Relaxed surfaces of Na2NbAlO5 (Ima2)

Miller indices refer to the conventional cell with roughly a = 13.9 Å, b = 5.6 Å, c = 5.5 Å. A slab's termination, or an adsorbate's site, needn't be the most stable one. Unless it was free, the lattice is the bulk crystal's, which may come from another functional.

A (110) slab (4 Al, 8 Na, 4 Nb and 20 O atoms), relaxed in r2SCAN with the first 13 atoms held:
36
Lattice="5.5338 0 0 2.7669 7.4109 0 0 0 25.3816" pbc="T T F"
Na 2.618 1.633 10.821
O 5.685 1.922 10.869
Nb 5.436 0 11.28
O 2.918 5.489 11.692
Na 5.384 5.778 11.74
O 4.222 0.344 12.677
O 1.455 0.356 12.704
O 2.918 2.752 12.843
Na 5.384 2.584 13.083
Al 2.555 4.466 13.091
O 6.377 4.624 13.466
Nb 2.669 1.113 13.928
O 3.61 5.012 14.389
O 3.082 0.239 7.367
Na 5.372 0.112 7.606
O 3.885 5.637 7.749
Al 2.569 1.747 8.001
O 0.917 2.109 8.087
Nb 5.311 6.208 8.667
O 3.67 2.651 8.923
Al 5.393 2.781 9.349
O 5.827 4.504 9.447
Na 2.629 4.71 9.564
O 7.147 6.97 9.728
O 4.425 7.153 9.946
Al 5.331 5.169 14.807
O 4.333 1.757 14.924
O 1.498 1.922 15.05
Na 2.745 7.132 14.979
O 5.646 6.88 15.055
Na 2.431 3.911 16.146
O 5.734 4.2 16.232
Nb 5.105 2.348 16.543
Na 2.516 0.552 17.227
O 0.331 0.883 17.288
O 3.589 2.571 17.479

A (010) slab (8 Al, 16 Na, 8 Nb and 40 O atoms), relaxed in r2SCAN with the first 30 atoms held:
72
Lattice="5.5338 0 0 0 13.6638 0 0 0 26.2766" pbc="T T F"
Al 5.322 3.416 11.174
O 0.151 8.763 11.337
O 0.151 11.732 11.337
Na 2.618 8.515 11.493
Na 2.618 11.98 11.493
Nb 5.436 0 11.703
Nb 5.436 6.832 11.703
Na 2.618 1.683 11.912
Na 2.618 5.148 11.912
O 0.151 1.932 12.068
O 0.151 4.9 12.068
Al 5.322 10.248 12.231
O 3.61 10.248 12.638
O 4.222 7.056 13.124
O 4.222 13.44 13.124
O 1.455 7.056 13.153
O 1.455 13.44 13.153
O 0.843 10.248 13.639
Al 2.555 10.248 14.046
O 2.918 1.932 14.209
O 2.918 4.9 14.209
Na 5.384 1.683 14.365
Na 5.384 5.148 14.365
Nb 2.669 0 14.574
Nb 2.669 6.832 14.574
Na 5.384 8.515 14.783
Na 5.384 11.98 14.783
O 2.918 8.763 14.939
O 2.918 11.732 14.939
Al 2.555 3.416 15.102
O 1.004 6.857 7.843
O 1.004 13.638 7.843
O 0.683 10.248 8.039
O 2.991 1.896 8.419
O 2.991 4.936 8.419
Al 2.297 10.248 8.353
Na 5.287 1.705 8.594
Na 5.287 5.127 8.594
O 3.037 8.695 8.743
O 3.037 11.801 8.743
Nb 2.457 0.07 8.847
Nb 2.457 6.762 8.847
Na 5.288 8.542 8.94
Na 5.288 11.954 8.94
Al 2.581 3.416 9.287
O 0.86 3.416 9.722
O 4.337 0.195 10.206
O 4.337 6.637 10.206
O 1.623 0.199 10.47
O 1.623 6.633 10.47
O 3.625 3.416 10.707
O 0.858 3.416 15.57
O 4.39 0.199 15.807
O 4.39 6.633 15.807
O 1.57 0.195 16.071
O 1.57 6.637 16.071
O 3.626 3.416 16.554
Al 5.348 3.416 16.99
Na 2.522 8.542 17.337
Na 2.522 11.954 17.337
Nb 5.224 0.07 17.43
Nb 5.224 6.762 17.43
O 0.27 8.695 17.533
O 0.27 11.801 17.533
Na 2.52 1.705 17.683
Na 2.52 5.127 17.683
O 0.224 1.896 17.858
O 0.224 4.936 17.858
Al 5.064 10.248 17.923
O 3.45 10.248 18.238
O 3.771 6.857 18.434
O 3.771 13.638 18.434

A (110) slab (4 Al, 8 Na, 4 Nb and 20 O atoms), relaxed in r2SCAN with the first 12 atoms held:
36
Lattice="5.5338 0 0 2.7669 7.4109 0 0 0 24.4716" pbc="T T F"
Na 2.618 3.858 10.848
O 5.685 4.147 10.896
Nb 5.436 2.225 11.308
O 0.151 0.303 11.72
Na 2.618 0.592 11.767
O 1.455 2.581 12.732
O 4.222 2.57 12.704
O 2.918 4.977 12.87
Na 5.384 4.809 13.11
Al 2.555 6.692 13.118
O 6.377 6.849 13.493
Nb 2.669 3.338 13.955
Na 5.318 2.247 7.234
O 4.079 0.241 7.588
O 1.243 0.489 7.646
O 2.999 2.74 7.579
Al 2.397 4.211 8.12
O 6.262 4.478 8.186
Nb 2.732 0.96 8.525
O 3.495 5.023 9.156
Al 5.25 5.154 9.448
Na 2.686 7.136 9.374
O 5.566 6.82 9.875
O 1.42 1.94 10.144
O 4.107 1.895 10.112
Na 5.429 1.825 14.426
O 3.614 7.208 14.498
Al 2.569 0.055 14.762
O 6.497 3.909 15.057
O 2.919 1.74 15.165
O 3.597 4.289 15.873
Na 2.524 6.347 16.216
O 5.72 6.497 16.278
Nb 5.378 4.625 16.363
Na 2.376 2.742 17.161
O 5.929 3.827 17.855

A (011) slab (6 Al, 12 Na, 6 Nb and 30 O atoms), relaxed in r2SCAN with the first 18 atoms held:
54
Lattice="7.9105 0 0 -3.8902 6.8879 0 0 0 25.3971" pbc="T T F"
Na 2.296 0.594 11.395
Na 1.399 5.736 11.395
O -1.497 4.211 11.606
Na -0.763 2.032 11.685
O 1.65 3.271 11.709
Na 4.155 3.778 11.685
O 4.047 6.489 11.709
O -0.166 6.492 12.903
Al -1.046 4.984 13.121
O 6.204 0.908 13.496
O 3.64 2.405 13.496
Nb 1.752 3.002 13.57
Nb 3.763 6.446 13.57
O 1.005 1.278 13.681
O 2.629 4.948 13.681
Al 4.471 0.883 13.854
O 0.039 3.898 14.002
O -2.525 5.394 14.002
O 4.639 1.171 7.522
Na -0.708 2.019 7.485
Na 4.116 3.821 7.485
O 1.904 3.111 7.664
O 3.782 6.632 7.664
Na 2.452 0.707 7.815
Na 1.42 5.927 7.815
O 5.851 3.248 8.938
Al 4.96 1.722 9.122
Nb 1.778 3.157 9.481
O 0.407 4.592 9.531
O -2.102 6.057 9.531
Nb 3.885 6.544 9.481
O 0.644 1.634 9.674
O 3.116 4.809 9.674
O 6.045 0.57 9.948
O 3.423 2.1 9.948
Al -1.32 4.515 9.876
Na -0.696 2.128 15.289
Na 4.205 3.884 15.289
O 4.33 0.642 15.631
Na 2.065 0.226 15.715
O 1.975 2.95 15.72
Na 1.192 5.353 15.715
O 3.608 6.614 15.72
O 5.664 2.928 16.752
Al 4.793 1.436 17.156
Nb 1.785 2.884 17.53
Nb 3.644 6.416 17.53
Al -1.494 4.217 17.574
O 0.676 1.374 17.658
O 0.199 4.125 17.73
O 2.874 4.708 17.658
O -2.406 5.646 17.73
O 5.961 0.441 18.03
O 3.353 1.964 18.03

A (101) slab (4 Al, 8 Na, 4 Nb and 20 O atoms), relaxed in r2SCAN with the first 13 atoms held:
36
Lattice="5.743 0 0 -2.8715 7.3709 0 0 0 24.8571" pbc="T T F"
Na 3.081 2.751 10.682
O -0.365 2.408 10.868
O 1.937 0.773 10.952
Nb 0 4.292 11.363
Na 2.662 5.871 11.946
O 0.365 5.989 12.318
Al 2.343 0.13 12.539
O 1.45 3.501 12.717
O -1.45 3.916 12.886
Na -0.209 1.712 13.247
O 3.237 1.369 13.432
O -1.937 7.105 13.516
Nb 2.872 3.253 13.927
Na -0.612 3.989 6.977
O -1.349 6.147 7.53
O 1.517 5.037 7.68
O 0.892 1.992 8.435
O 3.426 3.546 8.443
Al 1.686 3.473 8.504
Nb 3.192 5.556 8.668
Na 0.276 6.891 9.106
O 2.496 7.077 9.654
Al 0.525 1.202 9.965
O 1.474 4.309 10.137
O -1.301 5.135 10.255
Na 0.24 4.881 14.505
O 2.526 4.94 14.801
Al -2.265 6.404 15.114
O 4.564 2.914 15.343
O 1.755 2.4 15.492
Na 3.179 0.512 15.703
O -0.85 6.071 15.999
O 5.387 0.228 16.063
Nb 0.113 2.042 16.34
Na -1.358 4.542 17.457
O -0.063 2.703 17.976
